Relaxed surfaces of Ga6CuNi3 (P3m1)

Miller indices refer to the conventional cell with roughly a = 4.0 Å, c = 9.8 Å. A slab's termination, or an adsorbate's site, needn't be the most stable one. Unless it was free, the lattice is the bulk crystal's, which may come from another functional.

A (11-20) slab (6 Cu, 36 Ga and 18 Ni atoms), relaxed in r2SCAN:
60
Lattice="7.016 0 0 0 9.74 0 0 0 24.2667" pbc="T T F"
Ga 6.997 9.544 6.869
Ga 4.681 1.767 6.976
Ga 2.438 3.196 7.041
Ga 0.01 4.877 6.993
Ga 4.619 6.607 7.034
Ga 2.377 7.969 6.992
Cu 2.341 0.675 7.054
Ni 4.68 9.084 7.134
Ni 4.701 4.21 7.172
Ni 2.329 5.564 7.169
Ga 1.168 1.8 8.982
Ga 1.161 6.648 9.028
Ga 5.856 7.959 9.012
Cu 5.869 0.702 9.117
Ga 5.857 3.161 9.051
Ga 3.511 4.897 9.129
Ni 1.127 9.106 9.131
Ga 3.49 9.568 9.087
Ni 1.158 4.197 9.151
Ni 5.87 5.574 9.155
Cu 2.322 0.718 11.112
Ga 4.681 1.802 11.099
Ga 2.326 3.163 11.106
Ni 4.677 4.193 11.138
Ga 0.004 4.891 11.128
Ni 2.343 5.581 11.142
Ga 4.69 6.648 11.101
Ga 2.314 7.956 11.096
Ni 4.653 9.093 11.131
Ga 6.991 9.558 11.131
Ni 1.169 4.193 13.129
Ga 3.512 4.891 13.139
Ni 5.851 5.581 13.125
Ni 1.145 9.093 13.136
Ga 3.483 9.558 13.136
Cu 5.83 0.718 13.154
Ga 1.173 1.802 13.168
Ga 5.834 3.163 13.161
Ga 1.182 6.648 13.166
Ga 5.822 7.956 13.171
Ni 4.666 4.197 15.115
Ga 0.003 4.897 15.138
Ni 2.362 5.574 15.112
Ni 4.635 9.106 15.135
Cu 2.361 0.702 15.15
Ga 2.349 3.161 15.216
Ga 4.669 6.648 15.238
Ga 6.998 9.568 15.18
Ga 4.676 1.8 15.285
Ga 2.348 7.959 15.254
Ni 1.193 4.21 17.095
Ni 5.837 5.564 17.098
Ni 1.172 9.084 17.133
Cu 5.849 0.675 17.213
Ga 5.946 3.196 17.226
Ga 1.111 6.607 17.232
Ga 1.173 1.767 17.291
Ga 3.518 4.877 17.274
Ga 5.885 7.969 17.275
Ga 3.489 9.544 17.398

A (01-12) slab (4 Cu, 24 Ga and 12 Ni atoms), relaxed in r2SCAN with the first 20 atoms held:
40
Lattice="4.0507 0 0 0 12.0038 0 0 0 24.4547" pbc="T T F"
Ga 0 5.308 9.916
Ga 2.025 11.243 9.964
Ni 0 0.837 10.255
Ni 2.025 6.817 10.27
Ga 0 8.068 10.81
Ga 2.025 1.901 10.929
Cu 0 3.314 11.353
Ni 2.025 9.309 11.358
Ga 2.025 4.873 11.67
Ga 0 10.846 11.692
Ga 0 1.29 12.811
Ga 2.025 7.358 12.763
Ni 2.025 2.888 13.101
Ni 0 8.867 13.117
Ga 2.025 10.119 13.657
Ga 0 3.952 13.775
Cu 2.025 5.364 14.199
Ni 0 11.359 14.204
Ga 2.025 0.892 14.538
Ga 0 6.924 14.517
Ga 2.025 3.567 7.356
Ga 0 9.422 7.373
Ni 0 4.843 7.596
Ni 2.025 10.797 7.609
Ga 0 0.03 7.788
Ga 2.025 6.183 7.765
Cu 2.025 1.25 8.455
Ni 0 7.277 8.506
Ga 0 2.759 8.775
Ga 2.025 8.748 8.85
Ga 0 9.425 15.608
Ga 2.025 3.417 15.72
Ni 0 4.942 15.972
Ni 2.025 10.9 15.976
Ga 0 0.005 16.71
Ga 2.025 5.971 16.804
Ni 2.025 1.325 16.881
Cu 0 7.324 16.978
Ga 0 2.677 17.119
Ga 2.025 8.782 17.135

A (10-10) slab (3 Cu, 18 Ga and 9 Ni atoms), relaxed in r2SCAN with the first 10 atoms held:
30
Lattice="4.0507 0 0 0 9.74 0 0 0 23.4946" pbc="T T F"
Cu 0 0.715 10.578
Ga 0 3.172 10.578
Ni 0 5.576 10.578
Ga 0 7.96 10.578
Ga 2.025 1.795 11.747
Ni 2.025 4.19 11.747
Ga 2.025 6.628 11.747
Ni 2.025 9.087 11.747
Ga 0 4.89 12.917
Ga 0 9.556 12.917
Cu 2.025 0.71 7.202
Ga 2.025 3.214 7.239
Ga 2.025 7.996 7.206
Ni 2.025 5.601 7.27
Ga 0 1.782 8.066
Ga 0 6.612 8.082
Ni 0 9.101 8.222
Ni 0 4.196 8.265
Ga 2.025 9.548 9.441
Ga 2.025 4.893 9.463
Cu 2.025 0.713 14.093
Ga 2.025 3.16 14.051
Ni 2.025 5.586 14.053
Ga 2.025 7.971 14.07
Ga 0 6.66 15.219
Ga 0 1.815 15.313
Ni 0 4.236 15.28
Ni 0 9.125 15.293
Ga 2.025 4.597 16.404
Ga 2.025 9.289 16.513

A (01-13) slab (5 Cu, 30 Ga and 15 Ni atoms), relaxed in r2SCAN with the first 20 atoms held:
50
Lattice="4.0507 0 0 -2.0253 14.3395 0 0 0 25.476" pbc="T T F"
Ga 2.025 3.013 10.617
Ni 0 4.562 10.664
Ga 2.025 5.896 10.945
Ni 0 7.22 11.235
Ga 2.025 8.793 11.258
Ni 0 13.038 11.836
Ga 2.025 11.414 11.868
Ga 2.025 14.215 12.285
Cu 2.025 1.344 12.42
Ga 0 2.935 12.422
Ga 0 5.588 12.999
Ni 2.025 7.137 13.047
Ga 0 8.47 13.328
Ni 2.025 9.795 13.618
Ga 0 11.367 13.64
Ni 0 1.273 14.218
Ga 0 13.989 14.251
Ga 2.025 2.45 14.668
Cu 0 3.918 14.803
Ga 2.025 5.51 14.805
Ga 2.024 9.331 7.157
Ni -0.001 8.054 7.316
Ga 2.025 6.667 7.366
Cu -0.001 10.624 7.625
Ga 2.024 12.296 7.588
Ga 0 0.563 8.148
Ni 2.026 2.055 8.405
Ga 0 3.365 8.366
Ni 2.025 4.671 8.842
Ga 0 6.188 8.876
Ga -0.001 8.941 9.532
Ni 2.025 10.484 9.493
Ga -0.001 11.771 9.745
Ga 2.025 0.317 9.972
Cu 2.025 13.128 10.093
Ga 2.026 8.166 15.427
Ni 0.001 9.679 15.374
Ga 2.026 10.949 15.777
Ni 0.001 12.314 15.953
Ga 2.026 13.869 15.971
Ni 2.026 3.873 16.62
Ga 0.001 2.311 16.693
Ga 0 5.081 17.222
Cu 2.025 6.448 17.174
Ga 0 8.043 17.263
Ni 2.026 12.239 17.728
Ga 0.002 10.643 17.823
Ni 0.001 0.425 18.186
Ga 2.026 1.785 18.174
Ga 0.001 13.406 18.318

A (01-14) slab (6 Cu, 36 Ga and 18 Ni atoms), relaxed in r2SCAN with the first 20 atoms held:
60
Lattice="4.0507 0 0 0 17.081 0 0 0 24.4331" pbc="T T F"
Ga 0 0.147 11.101
Ni 2.025 4.431 11.081
Ga 0 8.708 11.071
Ni 2.025 12.956 11.103
Ga 0 14.315 11.195
Ga 0 2.828 11.34
Cu 2.025 7.132 11.291
Ga 0 11.415 11.272
Ni 2.025 15.667 11.298
Ga 0 5.659 11.362
Ga 2.025 3.028 13.101
Ni 0 7.313 13.081
Ga 2.025 11.59 13.071
Ni 0 15.838 13.103
Ga 2.025 0.116 13.195
Ni 0 1.468 13.298
Ga 2.025 5.709 13.34
Cu 0 10.014 13.291
Ga 2.025 14.297 13.273
Ga 2.025 8.541 13.362
Ga 0 0.047 6.993
Ga 0 3.102 6.989
Ga 0 8.621 6.972
Ga 0 11.434 7.102
Cu 2.025 1.423 7.245
Ga 0 5.785 7.167
Ni 2.025 7.31 7.218
Ni 2.025 9.933 7.346
Ni 2.025 15.889 7.259
Ga 0 14.419 7.376
Ga 2.025 5.79 9.008
Ni 0 1.559 9.118
Ga 2.025 11.492 9.126
Ga 2.025 14.358 9.099
Ga 2.025 2.873 9.184
Ni 0 10.092 9.17
Ga 2.025 0.031 9.347
Cu 0 4.275 9.337
Ga 2.025 8.584 9.281
Ni 0 12.829 9.27
Ni 2.025 10.196 15.026
Ni 2.025 1.608 15.053
Ga 0 5.875 15.093
Ga 0 14.438 15.061
Ga 0 0.106 15.324
Ga 0 2.925 15.294
Ni 2.025 4.315 15.272
Cu 2.025 12.869 15.285
Ga 0 8.629 15.388
Ga 0 11.355 15.547
Ni 0 4.518 17.038
Ni 0 13.137 17.047
Ga 2.025 0.243 17.164
Ni 0 7.126 17.192
Ga 2.025 8.702 17.171
Ga 2.025 2.908 17.332
Cu 0 15.709 17.295
Ga 2.025 5.812 17.403
Ga 2.025 11.442 17.485
Ga 2.025 14.313 17.563
